Relaxed surfaces of BaNiAl4 (Cmcm)

Miller indices refer to the conventional cell with roughly a = 4.2 Å, b = 17.3 Å, c = 6.9 Å. A slab's termination, or an adsorbate's site, needn't be the most stable one. Unless it was free, the lattice is the bulk crystal's, which may come from another functional.

A (130) slab (32 Al, 8 Ba and 8 Ni atoms), relaxed in r2SCAN with the first 16 atoms held:
48
Lattice="6.8613 0 0 0 10.5006 0 0 0 29.2359" pbc="T T F"
Al 0.409 6.564 12.611
Al 3.022 6.564 12.611
Al 3.84 3.937 13.266
Al 6.452 3.937 13.266
Al 5.146 1.14 13.792
Ni 1.715 4.973 14.042
Ba 1.715 1.551 14.1
Al 0 9.243 14.618
Al 3.431 9.243 14.618
Ba 5.146 6.434 15.136
Ni 5.146 3.011 15.194
Al 1.715 6.844 15.443
Al 0.409 4.048 15.97
Al 3.022 4.048 15.97
Al 3.84 1.421 16.624
Al 6.452 1.421 16.624
Ba 5.148 1.037 8.272
Al 5.146 5.211 8.272
Ni 5.146 7.65 8.498
Al 0.436 8.667 8.716
Al 2.995 8.668 8.717
Al 3.769 6.557 10.088
Al 6.523 6.557 10.088
Ba 1.715 3.997 10.185
Al 1.715 0.058 10.407
Al 5.146 3.771 10.515
Ni 1.715 7.706 10.705
Al 3.769 1.656 11.441
Al 6.524 1.656 11.441
Ba 5.146 9.138 11.579
Ni 5.146 5.647 11.908
Al 1.715 9.028 12.625
Al 5.146 9.457 16.611
Ni 1.715 2.337 17.328
Ba 1.715 9.347 17.657
Al 0.338 6.329 17.795
Al 3.093 6.329 17.795
Ni 5.146 0.279 18.531
Al 1.716 4.213 18.721
Al 5.146 7.926 18.829
Al 0.338 1.428 19.148
Al 3.092 1.428 19.148
Ba 5.146 3.988 19.051
Al 3.867 9.818 20.519
Al 6.426 9.817 20.519
Ni 1.716 0.335 20.738
Al 1.715 2.773 20.964
Ba 1.717 6.947 20.964

A (130) slab (32 Al, 8 Ba and 8 Ni atoms), relaxed in r2SCAN with the first 17 atoms held:
48
Lattice="6.8613 0 0 0 10.5006 0 0 0 28.7178" pbc="T T F"
Al 1.715 9.36 12.084
Al 0.409 6.564 12.611
Al 3.022 6.564 12.611
Al 3.84 3.937 13.266
Al 6.452 3.937 13.266
Al 5.146 1.14 13.792
Ni 1.715 4.973 14.042
Ba 1.715 1.551 14.1
Al 0 9.243 14.618
Al 3.431 9.243 14.618
Ba 5.146 6.434 15.136
Ni 5.146 3.011 15.194
Al 1.715 6.844 15.443
Al 0.409 4.048 15.97
Al 3.022 4.048 15.97
Al 3.84 1.421 16.624
Al 6.452 1.421 16.624
Al 0.404 6.952 7.646
Al 3.027 6.952 7.646
Ba 5.146 1.138 8.258
Ni 5.146 7.977 8.547
Al 0.393 9.034 9.195
Al 3.038 9.034 9.195
Al 1.715 0.714 10.104
Al 3.874 6.555 10.088
Al 6.418 6.555 10.088
Ba 1.715 4.112 10.232
Al 5.146 3.888 10.462
Ni 1.715 7.483 10.657
Al 3.804 1.745 11.428
Al 6.488 1.745 11.428
Ba 5.146 9.136 11.739
Ni 5.146 5.652 11.951
Al 5.146 9.488 16.641
Ni 1.715 2.346 17.311
Ba 1.715 9.328 17.626
Al 0.36 6.283 17.811
Al 3.071 6.283 17.811
Ni 5.146 0.36 18.545
Al 1.715 4.14 18.806
Al 5.146 7.847 18.77
Ba 5.146 3.942 18.921
Al 0.421 1.399 19.184
Al 3.009 1.399 19.184
Al 3.896 9.744 20.434
Al 6.396 9.744 20.434
Ni 1.715 10.425 20.553
Ba 1.715 7.028 20.947

A (010) slab (16 Al, 4 Ba and 4 Ni atoms), relaxed in r2SCAN with the first 12 atoms held:
24
Lattice="4.1968 0 0 0 6.8613 0 0 0 32.6087" pbc="T T F"
Ni 0 1.715 12.542
Al 2.098 0.409 12.957
Al 2.098 3.022 12.957
Ba 0 5.146 14.367
Al 0 1.715 14.88
Al 2.098 0 16.304
Al 2.098 3.431 16.304
Al 0 5.146 17.729
Ba 0 1.715 18.242
Al 2.098 3.84 19.651
Al 2.098 6.452 19.651
Ni 0 5.146 20.067
Al 0 4.616 8.47
Ba 2.098 1.828 9.431
Al 2.098 5.297 9.652
Al 0 3.82 11.302
Al 0 6.478 11.299
Ni 2.098 5.149 11.878
Ni 2.098 1.719 20.731
Al 0 0.39 21.307
Al 0 3.048 21.31
Al 2.098 1.867 22.956
Ba 2.098 5.259 23.178
Al 0 1.186 24.139

A (110) slab (24 Al, 6 Ba and 6 Ni atoms), relaxed in r2SCAN with the first 14 atoms held:
36
Lattice="6.8613 0 0 0 8.6624 0 0 0 28.0153" pbc="T T F"
Al 0 8.154 11.972
Al 3.431 8.154 11.972
Al 3.84 2.739 12.783
Al 6.452 2.739 12.783
Ni 1.715 3.995 13.096
Ba 5.146 5.766 13.538
Al 1.715 6.264 13.663
Al 5.146 0.365 14.353
Ba 1.715 0.863 14.477
Ni 5.146 2.634 14.919
Al 0.409 3.89 15.233
Al 3.022 3.89 15.233
Al 0 7.137 16.044
Al 3.431 7.137 16.044
Al 5.146 1.973 8.357
Al 3.778 4.093 8.726
Al 6.514 4.092 8.726
Ba 5.146 7.145 8.923
Ni 1.715 5.08 9.199
Ba 1.715 1.753 9.847
Al 1.716 7.098 10.23
Ni 5.146 3.617 10.837
Al 5.146 1.246 10.857
Al 0.378 4.834 11.187
Al 3.053 4.834 11.187
Al 3.808 1.795 16.829
Al 6.483 1.795 16.828
Ni 1.715 3.012 17.178
Al 1.715 5.383 17.158
Al 5.146 8.194 17.785
Ba 5.146 4.876 18.168
Ni 5.146 1.549 18.816
Ba 1.716 8.146 19.092
Al 0.347 2.537 19.289
Al 3.083 2.537 19.289
Al 1.715 4.657 19.658
